Relaxed crystal structures

CuGaMo2O8 (C2/c), relaxed in r2SCAN:
{"group": "C2/c", "cell": {"a": 9.189, "b": 11.338, "c": 4.883, "beta": 90.18}, "sites": [["Cu", "4e", 0, 0.1614, 0.25], ["Ga", "4e", 0, 0.6637, 0.25], ["Mo", "8f", 0.2479, 0.0924, 0.7477], ["O", "8f", 0.1202, 0.1948, 0.6035], ["O", "8f", 0.1187, 0.3161, 0.084], ["O", "8f", 0.1355, 0.4408, 0.5752], ["O", "8f", 0.1419, 0.0503, 0.0573]]}

AgGaMo2O8 (C2/c), relaxed in r2SCAN:
{"group": "C2/c", "cell": {"a": 9.528, "b": 11.661, "c": 4.968, "beta": 90.52}, "sites": [["Ag", "4e", 0, 0.1455, 0.25], ["Ga", "4e", 0, 0.6641, 0.25], ["Mo", "8f", 0.2576, 0.0944, 0.737], ["O", "8f", 0.1326, 0.1988, 0.6339], ["O", "8f", 0.1144, 0.3241, 0.0808], ["O", "8f", 0.1319, 0.4362, 0.5808], ["O", "8f", 0.156, 0.0376, 0.0214]]}

CuAlMo2O8 (C2/c), relaxed in r2SCAN:
{"group": "C2/c", "cell": {"a": 9.064, "b": 11.223, "c": 4.854, "beta": 89.93}, "sites": [["Cu", "4e", 0, 0.1615, 0.25], ["Al", "4e", 0, 0.6697, 0.25], ["Mo", "8f", 0.2513, 0.0926, 0.7438], ["O", "8f", 0.1203, 0.1983, 0.6102], ["O", "8f", 0.1149, 0.3181, 0.0756], ["O", "8f", 0.1316, 0.4366, 0.5832], ["O", "8f", 0.1429, 0.0492, 0.0559]]}

CuAlW2O8 (C2/c), no spin, relaxed in r2SCAN:
{"group": "C2/c", "cell": {"a": 9.084, "b": 11.248, "c": 4.89, "beta": 90.34}, "sites": [["Cu", "4e", 0, 0.1617, 0.25], ["Al", "4e", 0, 0.6717, 0.25], ["W", "8f", 0.2521, 0.0903, 0.7428], ["O", "8f", 0.1216, 0.1984, 0.6155], ["O", "8f", 0.1139, 0.3199, 0.0742], ["O", "8f", 0.1317, 0.4363, 0.5841], ["O", "8f", 0.1442, 0.048, 0.0573]]}
